Relaxed surfaces of Nb3Ir (Pm-3n)

Miller indices refer to the conventional cell with roughly a = 5.1 Å. A slab's termination, or an adsorbate's site, needn't be the most stable one. Unless it was free, the lattice is the bulk crystal's, which may come from another functional.

A (221) slab (24 Ir and 72 Nb atoms), relaxed in r2SCAN:
96
Lattice="11.5133 0 0 -4.6053 13.8159 0 0 0 25.0778" pbc="T T F"
Nb 0.535 2.691 7.545
Nb 6.499 2.795 7.517
Ir 9.18 3.144 7.76
Nb 0.916 13.801 8.021
Nb 8.152 5.66 8.222
Nb 3.13 6.73 8.192
Nb 3.504 2.316 8.263
Nb 0.896 9.261 8.358
Nb 5.755 12.734 8.399
Ir 1.126 0.408 8.548
Ir -1.159 7.321 8.578
Nb 7.962 0.672 8.732
Nb 5.684 7.584 8.746
Nb -0.465 4.54 9.068
Ir 2.318 4.481 9.145
Nb 5.303 4.561 9.055
Nb 3.026 11.399 9.076
Nb -2.585 11.501 9.064
Ir 0.102 11.572 9.222
Nb 10.28 1.526 9.599
Nb 7.951 8.401 9.55
Nb 3.456 0.259 9.95
Nb 1.137 7.174 9.943
Ir 3.464 8.906 9.882
Nb 5.803 10.614 9.927
Ir 5.764 1.924 10.026
Nb 8.038 3.73 9.997
Nb -1.248 9.251 10.406
Nb 1.112 2.287 10.49
Nb -1.717 6.09 10.804
Nb 4.071 6.137 10.794
Ir 6.915 6.148 10.823
Nb -3.973 12.958 10.842
Nb 1.799 13.042 10.856
Ir 4.618 13.036 10.874
Nb 1.147 9.975 11.247
Nb 3.461 3.057 11.267
Nb 5.741 8.676 11.625
Nb 8.069 1.741 11.696
Ir -1.136 3.452 11.696
Nb 1.17 5.185 11.65
Ir 8.044 10.362 11.679
Nb -1.151 12.126 11.688
Nb 5.753 3.836 12.099
Nb 3.474 10.762 12.091
Nb 10.942 0.716 12.546
Nb 5.208 0.762 12.548
Ir -0.01 7.683 12.508
Nb 2.874 7.727 12.532
Nb 8.608 7.681 12.53
Ir 2.313 0.76 12.57
Nb 8.063 4.607 12.979
Nb 5.737 11.497 12.987
Nb 1.132 3.258 13.428
Ir 3.439 4.991 13.382
Nb 5.747 6.702 13.382
Nb -1.151 10.133 13.39
Ir 1.167 11.897 13.399
Nb 3.47 13.583 13.452
Nb -1.159 5.386 13.811
Nb -3.45 12.284 13.831
Ir 4.593 9.223 14.204
Nb 7.412 9.217 14.221
Nb 1.67 9.301 14.236
Ir 6.901 2.295 14.254
Nb 9.745 2.306 14.284
Nb 4.019 2.353 14.274
Nb 1.191 6.156 14.588
Nb -1.055 13.008 14.672
Nb 1.165 1.269 15.135
Nb 5.778 4.714 15.081
Ir 8.052 6.519 15.051
Nb -1.153 8.184 15.128
Nb 3.407 11.645 15.151
Ir 5.746 13.354 15.195
Nb 5.865 0.042 15.528
Nb 3.536 6.917 15.479
Ir -0.015 3.962 15.933
Ir -2.405 10.687 15.856
Nb 2.768 3.903 16.009
Nb 8.513 3.882 16.023
Nb 0.282 10.758 16.014
Nb 6.185 10.86 16.001
Nb 8.132 0.859 16.331
Nb 5.854 7.771 16.346
Ir 3.462 1.122 16.5
Ir 1.177 8.035 16.53
Nb 3.456 9.525 16.679
Nb -3.199 12.998 16.72
Nb -1.202 6.127 16.814
Nb 10.686 1.713 16.886
Nb 5.664 2.783 16.855
Nb 8.295 8.458 17.057
Ir 4.636 5.299 17.318
Nb 1.768 5.752 17.533
Nb 7.317 5.648 17.56
